Relaxed surfaces of AgCdInHgS4 (I-4)

Miller indices refer to the conventional cell with roughly a = 5.8 Å, c = 11.7 Å. A slab's termination, or an adsorbate's site, needn't be the most stable one. Unless it was free, the lattice is the bulk crystal's, which may come from another functional.

A (102) slab (5 Ag, 5 Cd, 5 Hg, 5 In and 20 S atoms), relaxed in r2SCAN+rVV10 with the first 8 atoms held:
40
Lattice="5.8105 0 0 0 16.5124 0 0 0 22.724" pbc="T T F"
S 1.413 4.246 11.328
S 1.492 8.387 11.34
S 1.414 0.076 11.396
Hg 2.905 2.161 11.362
Cd 2.905 6.289 11.362
In 2.905 10.417 11.362
S 1.492 12.448 11.383
Ag 2.905 14.545 11.362
S 1.41 8.338 6.777
S 1.447 16.45 7.118
S 1.271 4.226 7.185
S 1.468 12.461 7.174
Ag 2.387 2.123 7.742
Hg 2.491 6.343 7.704
Cd 2.552 10.251 7.687
In 2.569 14.495 7.889
Ag 0.343 8.275 9.036
Cd 0.081 0.214 9.215
In 5.791 4.239 9.248
S 4.375 2.199 9.271
S 4.44 6.325 9.339
Hg 5.794 12.323 9.281
S 4.483 14.548 9.348
S 4.382 10.242 9.371
S 4.526 14.583 13.31
S 4.517 2.251 13.392
S 4.386 6.238 13.435
S 4.246 10.469 13.443
In 0.032 0.156 13.479
Hg 0.022 8.489 13.509
Ag 0.313 4.297 13.648
Cd 0.091 12.404 13.565
Hg 2.666 14.256 14.859
Cd 2.61 2.208 14.981
In 2.504 6.254 14.967
Ag 2.28 10.411 15.066
S 1.457 0.082 15.455
S 1.313 8.217 15.664
S 1.277 12.534 15.753
S 1.535 4.239 15.855

A (110) slab (3 Ag, 3 Cd, 3 Hg, 3 In and 12 S atoms), relaxed in r2SCAN+rVV10 with the first 8 atoms held:
24
Lattice="7.1613 0 0 -2.4467 6.7303 0 0 0 24.7272" pbc="T T F"
S 2.328 5.894 11.309
Ag 0 0 11.364
S -0.03 2.529 11.419
Cd 2.357 3.365 11.364
Hg 3.581 0 13.418
S 3.597 2.564 13.419
In -1.223 3.365 13.418
S -1.27 5.839 13.418
S 0.068 2.48 6.934
S 2.281 5.878 7.265
Cd 6.895 0.208 7.738
Ag 2.1 3.473 7.893
Hg -1.061 3.313 8.911
In 1.136 6.702 9.222
S -1.178 5.834 9.388
S 3.701 2.437 9.454
Cd 4.649 6.727 15.433
S 0.016 2.542 15.451
Ag 2.554 3.136 15.64
S 2.3 5.771 15.583
In 3.229 0.262 17.006
Hg 5.528 3.496 17.034
S -1.336 5.966 17.619
S 3.472 2.476 17.94

A (103) slab (8 Ag, 8 Cd, 8 Hg, 8 In and 32 S atoms), relaxed in r2SCAN+rVV10 with the first 22 atoms held:
64
Lattice="10.8999 0 0 3.0975 11.2006 0 0 0 27.3763" pbc="T T F"
S 1.63 1.097 11.631
S 3.178 6.698 11.631
Cd 4.705 4.727 12.066
Cd 6.254 10.328 12.066
S 7.069 5.541 12.457
S 8.617 11.141 12.457
In 8.606 3.649 12.877
In 10.155 9.249 12.877
S 10.898 4.481 13.297
S 12.446 10.082 13.297
Ag 1.608 2.57 13.688
Ag 3.156 8.17 13.688
S 3.929 3.475 14.123
S 5.478 9.076 14.123
Hg 5.509 1.491 14.499
Hg 7.057 7.091 14.499
S 7.883 2.382 14.876
S 9.432 7.982 14.876
Cd 9.41 0.412 15.31
Cd 10.959 6.012 15.31
S 0.874 1.225 15.701
S 2.422 6.825 15.701
S 2.39 1.156 7.525
S 3.676 6.413 7.655
S 8.192 5.52 8.018
Hg 5.849 5.634 7.995
S 9.377 11.016 8
Ag 3.623 11.132 8.208
Hg 7.01 10.61 8.475
S 11.645 4.263 9.105
Cd 9.207 3.745 9.324
Cd 10.48 9.328 9.256
S 13.024 9.72 9.332
In 3.832 7.899 9.545
In 2.408 2.499 9.616
S 4.686 3.257 10.046
S 6.154 8.764 10.047
Ag 6.022 1.121 10.143
Ag 7.742 6.686 10.236
S 8.402 2.085 10.956
S 10.052 7.663 10.996
Hg 11.835 5.69 11.109
Hg 10.204 0.254 11.252
In 3.916 4.908 16.12
In 5.499 10.542 16.083
S 6.295 5.616 16.495
S 4.747 0.047 16.55
Ag 7.825 3.588 17.125
Ag 9.441 9.23 17.126
S 10.15 4.781 17.402
S 11.775 10.319 17.381
Hg 1.019 2.785 17.798
Cd 4.96 1.992 18.048
Hg 2.476 7.893 17.966
S 4.84 9.082 18.017
Cd 6.757 7.421 18.077
S 3.275 3.809 18.237
In 8.752 1.067 18.797
In 10.458 6.64 18.961
Ag 4.081 10.965 19.21
S 6.979 2.596 19.308
S 8.651 8.202 19.337
S 10.811 1.74 19.901
S 12.456 7.248 20.093

A (110) slab (6 Ag, 6 Cd, 6 Hg, 6 In and 24 S atoms), relaxed in r2SCAN+rVV10 with the first 24 atoms held:
48
Lattice="8.2173 0 0 0 11.7308 0 0 0 26.8366" pbc="T T F"
S 6.163 1.475 11.309
S 2.055 7.341 11.309
Ag 0 0 11.364
Cd 4.109 0 11.364
S 2.054 1.475 11.419
Cd 0 5.865 11.364
Ag 4.109 5.865 11.364
S 6.163 7.341 11.419
In 2.054 2.933 13.418
Hg 6.163 2.933 13.418
S 0.055 4.39 13.419
S 4.053 4.39 13.418
Hg 2.054 8.798 13.418
In 6.163 8.798 13.418
S 4.164 10.256 13.419
S 8.162 10.256 13.418
S 2.055 1.475 15.417
S 6.163 7.341 15.417
Cd 0 0 15.473
Ag 4.109 0 15.473
S 6.163 1.475 15.528
Ag 0 5.865 15.473
Cd 4.109 5.865 15.473
S 2.054 7.341 15.528
S 2.274 1.779 6.993
S 5.994 1.643 7.371
Cd 0.071 1.124 7.455
Ag 3.912 0.372 8.022
S 0.268 10.434 8.913
Hg 2.182 3.235 9.07
S 4.21 4.663 9.213
In 6.084 3.116 9.339
S 8.163 4.48 9.302
S 4.323 10.116 9.324
In 2.161 9.2 9.792
Hg 6.768 9.124 9.928
Hg 1.449 3.259 16.909
In 6.057 3.335 17.045
S 3.895 4.25 17.512
In 2.134 8.981 17.498
S 0.055 10.345 17.535
S 4.007 10.528 17.623
Hg 6.035 9.1 17.766
S 7.95 4.568 17.924
Ag 4.305 6.237 18.815
Cd 8.146 6.99 19.382
S 2.223 7.508 19.466
S 5.944 7.644 19.844
